Relaxed structures from a DFT study of BMe3 adsorbed on bare Ru(0001)

They can include metastable forms and reference structures, such as a clean host or a free molecule. Learned potentials proposed many of the starting structures, and made any amorphous part.

A slab (BC3H9Ru64), relaxed in r2SCAN+rVV10 with the first 32 atoms held:
77
Lattice="10.788 0 0 -5.394 9.3427 0 0 0 27" pbc="T T F"
Ru 0 1.557 5
Ru 2.697 1.557 5
Ru 5.394 1.557 5
Ru 8.091 1.557 5
Ru -1.349 3.893 5
Ru 1.349 3.893 5
Ru 4.045 3.893 5
Ru 6.743 3.893 5
Ru -2.697 6.229 5
Ru 0 6.229 5
Ru 2.697 6.229 5
Ru 5.394 6.229 5
Ru -4.045 8.564 5
Ru -1.349 8.564 5
Ru 1.349 8.564 5
Ru 4.045 8.564 5
Ru 1.349 0.779 7.126
Ru 4.045 0.779 7.126
Ru 6.743 0.779 7.126
Ru 9.44 0.779 7.126
Ru 0 3.114 7.126
Ru 2.697 3.114 7.126
Ru 5.394 3.114 7.126
Ru 8.091 3.114 7.126
Ru -1.349 5.45 7.126
Ru 1.349 5.45 7.126
Ru 4.045 5.45 7.126
Ru 6.743 5.45 7.126
Ru -2.697 7.786 7.126
Ru 0 7.786 7.126
Ru 2.697 7.786 7.126
Ru 5.394 7.786 7.126
Ru 2.703 1.554 9.248
Ru 8.102 1.553 9.245
Ru -1.34 3.886 9.246
Ru 1.355 3.886 9.246
Ru 4.053 3.887 9.247
Ru 6.753 3.887 9.249
Ru 0.008 6.221 9.234
Ru 5.403 6.225 9.247
Ru -4.039 8.562 9.246
Ru -1.342 8.561 9.236
Ru 1.36 8.56 9.234
Ru 4.055 8.561 9.247
Ru 5.402 1.548 9.255
Ru 0.007 1.553 9.277
Ru -2.685 6.226 9.255
Ru 2.701 6.226 9.256
Ru 4.081 0.78 11.284
Ru 6.715 0.78 11.282
Ru 2.745 3.14 11.284
Ru 5.4 3.103 11.292
Ru 8.054 3.135 11.283
Ru -1.363 5.471 11.284
Ru 1.375 5.473 11.283
Ru 4.043 5.45 11.292
Ru 6.754 5.453 11.292
Ru 5.397 7.731 11.284
Ru -2.679 7.753 11.282
Ru 0.002 7.785 11.295
Ru 2.692 7.752 11.285
Ru 1.377 0.76 11.36
Ru 9.418 0.762 11.362
Ru 0.006 3.141 11.362
H 8.672 0.281 13.039
H 2.167 0.363 13.039
H -0.051 4.022 13.042
B 0.004 1.553 13.31
C 1.284 0.651 13.732
C 9.37 0.895 13.733
C 0.145 3.113 13.734
H 8.678 1.631 14.146
H 1.13 3.346 14.138
H -4.399 9.024 14.138
H 9.551 0.104 14.467
H 1.876 1.2 14.47
H -0.626 3.348 14.474

A slab (BC3H9Ru64), relaxed in r2SCAN+rVV10 with the first 32 atoms held:
77
Lattice="10.788 0 0 -5.394 9.3427 0 0 0 27" pbc="T T F"
Ru 0 1.557 5
Ru 2.697 1.557 5
Ru 5.394 1.557 5
Ru 8.091 1.557 5
Ru -1.349 3.893 5
Ru 1.349 3.893 5
Ru 4.045 3.893 5
Ru 6.743 3.893 5
Ru -2.697 6.229 5
Ru 0 6.229 5
Ru 2.697 6.229 5
Ru 5.394 6.229 5
Ru -4.045 8.564 5
Ru -1.349 8.564 5
Ru 1.349 8.564 5
Ru 4.045 8.564 5
Ru 1.349 0.779 7.126
Ru 4.045 0.779 7.126
Ru 6.743 0.779 7.126
Ru 9.44 0.779 7.126
Ru 0 3.114 7.126
Ru 2.697 3.114 7.126
Ru 5.394 3.114 7.126
Ru 8.091 3.114 7.126
Ru -1.349 5.45 7.126
Ru 1.349 5.45 7.126
Ru 4.045 5.45 7.126
Ru 6.743 5.45 7.126
Ru -2.697 7.786 7.126
Ru 0 7.786 7.126
Ru 2.697 7.786 7.126
Ru 5.394 7.786 7.126
Ru 0.01 1.55 9.246
Ru 2.705 1.55 9.248
Ru 5.402 1.552 9.248
Ru 8.101 1.551 9.249
Ru 1.358 3.885 9.234
Ru 6.752 3.889 9.248
Ru -2.691 6.225 9.248
Ru 0.007 6.224 9.236
Ru 2.708 6.225 9.234
Ru 5.404 6.226 9.246
Ru -1.343 8.56 9.246
Ru 4.056 8.56 9.246
Ru -1.336 3.891 9.255
Ru 4.05 3.89 9.256
Ru -4.038 8.56 9.277
Ru 1.357 8.555 9.255
Ru 4.094 0.803 11.284
Ru 6.746 0.768 11.292
Ru 9.403 0.8 11.283
Ru -0.015 3.137 11.282
Ru 2.723 3.135 11.286
Ru 5.393 3.116 11.292
Ru 8.104 3.115 11.292
Ru -1.332 5.419 11.283
Ru 1.35 5.449 11.295
Ru 4.039 5.415 11.283
Ru 6.744 5.395 11.284
Ru 0.038 7.787 11.282
Ru 2.672 7.788 11.284
Ru 1.352 0.805 11.362
Ru -2.666 7.77 11.359
Ru 5.375 7.766 11.361
H 1.385 1.687 13.043
H -1.922 7.293 13.038
H 4.589 7.368 13.044
B -4.038 8.56 13.311
C 1.196 0.775 13.733
C 5.48 7.643 13.732
C -2.61 7.918 13.731
H 0.208 0.999 14.135
H 5.779 6.669 14.121
H -1.918 8.662 14.126
H 1.961 1.017 14.477
H -2.782 7.137 14.478
H 4.896 8.179 14.486

A slab (BC3H9Ru64), relaxed in rev-vdW-DF2 with the first 32 atoms held:
77
Lattice="10.8452 0 0 -5.4226 9.3922 0 0 0 27.1431" pbc="T T F"
Ru 0 1.565 5.026
Ru 2.711 1.565 5.026
Ru 5.423 1.565 5.026
Ru 8.134 1.565 5.026
Ru -1.356 3.914 5.026
Ru 1.356 3.914 5.026
Ru 4.066 3.914 5.026
Ru 6.779 3.914 5.026
Ru -2.711 6.262 5.026
Ru 0 6.262 5.026
Ru 2.711 6.262 5.026
Ru 5.423 6.262 5.026
Ru -4.066 8.609 5.026
Ru -1.356 8.609 5.026
Ru 1.356 8.609 5.026
Ru 4.066 8.609 5.026
Ru 1.356 0.783 7.164
Ru 4.066 0.783 7.164
Ru 6.779 0.783 7.164
Ru 9.49 0.783 7.164
Ru 0 3.131 7.164
Ru 2.711 3.131 7.164
Ru 5.423 3.131 7.164
Ru 8.134 3.131 7.164
Ru -1.356 5.479 7.164
Ru 1.356 5.479 7.164
Ru 4.066 5.479 7.164
Ru 6.779 5.479 7.164
Ru -2.711 7.827 7.164
Ru 0 7.827 7.164
Ru 2.711 7.827 7.164
Ru 5.423 7.827 7.164
Ru 0.007 1.562 9.293
Ru 2.717 1.557 9.31
Ru 5.43 1.561 9.294
Ru 8.14 1.556 9.3
Ru -1.344 3.913 9.299
Ru 1.37 3.905 9.29
Ru 4.069 3.905 9.288
Ru 6.782 3.912 9.299
Ru -2.705 6.258 9.294
Ru 0.006 6.266 9.289
Ru 2.719 6.257 9.288
Ru 5.43 6.265 9.288
Ru -4.056 8.609 9.309
Ru -1.352 8.608 9.309
Ru 1.355 8.602 9.29
Ru 4.081 8.602 9.289
Ru 6.811 0.774 11.345
Ru 9.461 0.777 11.343
Ru -0.005 3.159 11.344
Ru 2.715 3.179 11.346
Ru 5.441 3.159 11.345
Ru -1.334 5.451 11.343
Ru 6.761 5.452 11.346
Ru 0.048 7.803 11.346
Ru 5.385 7.795 11.346
Ru 1.334 0.795 11.426
Ru 4.096 0.795 11.425
Ru 8.14 3.128 11.352
Ru 1.357 5.477 11.353
Ru 4.07 5.476 11.354
Ru -2.708 7.796 11.425
Ru 2.715 7.826 11.353
H 4.881 1.224 13.09
H 0.567 1.258 13.09
H -2.725 6.9 13.089
B -2.71 9.391 13.394
C 1.311 0.703 13.805
C 4.024 0.861 13.804
C -2.618 7.824 13.803
H 3.75 1.813 14.279
H -1.658 7.586 14.283
H -4.799 9.382 14.283
H 4.659 0.27 14.483
H 1.505 1.55 14.482
H -3.45 7.568 14.479

A slab (BC3H9Ru64), relaxed in vdW-DF2 with the first 32 atoms held:
77
Lattice="11.1785 0 0 -5.5893 9.6809 0 0 0 27.9774" pbc="T T F"
Ru 0 1.613 5.181
Ru 2.795 1.613 5.181
Ru 5.589 1.613 5.181
Ru 8.384 1.613 5.181
Ru -1.398 4.034 5.181
Ru 1.398 4.034 5.181
Ru 4.191 4.034 5.181
Ru 6.987 4.034 5.181
Ru -2.795 6.455 5.181
Ru 0 6.455 5.181
Ru 2.795 6.455 5.181
Ru 5.589 6.455 5.181
Ru -4.191 8.874 5.181
Ru -1.398 8.874 5.181
Ru 1.398 8.874 5.181
Ru 4.191 8.874 5.181
Ru 1.398 0.807 7.384
Ru 4.191 0.807 7.384
Ru 6.987 0.807 7.384
Ru 9.782 0.807 7.384
Ru 0 3.227 7.384
Ru 2.795 3.227 7.384
Ru 5.589 3.227 7.384
Ru 8.384 3.227 7.384
Ru -1.398 5.647 7.384
Ru 1.398 5.647 7.384
Ru 4.191 5.647 7.384
Ru 6.987 5.647 7.384
Ru -2.795 8.068 7.384
Ru 0 8.068 7.384
Ru 2.795 8.068 7.384
Ru 5.589 8.068 7.384
Ru 0.006 1.61 9.58
Ru 2.801 1.61 9.582
Ru 5.596 1.61 9.58
Ru 8.39 1.61 9.581
Ru -1.391 4.03 9.581
Ru 1.404 4.03 9.58
Ru 4.197 4.03 9.58
Ru 6.993 4.031 9.581
Ru -2.789 6.451 9.58
Ru 0.006 6.451 9.58
Ru 2.801 6.451 9.58
Ru 5.596 6.451 9.579
Ru -4.186 8.871 9.582
Ru -1.391 8.87 9.582
Ru 1.403 8.871 9.58
Ru 4.199 8.87 9.58
Ru 1.396 0.807 11.707
Ru 4.197 0.808 11.707
Ru 6.992 0.805 11.704
Ru 9.782 0.804 11.704
Ru 0.001 3.228 11.704
Ru 2.798 3.23 11.705
Ru 5.591 3.228 11.704
Ru 8.386 3.226 11.705
Ru -1.393 5.646 11.704
Ru 1.399 5.646 11.705
Ru 4.195 5.646 11.705
Ru 6.987 5.644 11.704
Ru -2.792 8.063 11.707
Ru 0.005 8.063 11.705
Ru 2.797 8.067 11.705
Ru 5.588 8.065 11.705
H 4.578 1.058 14.721
H -2.783 7.619 14.748
H 0.956 1.047 14.754
H 2.12 2.2 15.442
H -4.361 8.044 15.444
B 2.781 0.025 15.519
C 4.322 0.368 15.54
C 1.714 1.189 15.538
C -3.282 8.199 15.537
H -0.593 9.19 15.483
H 4.562 0.929 16.455
H 1.148 1.142 16.48
H -2.952 7.728 16.475
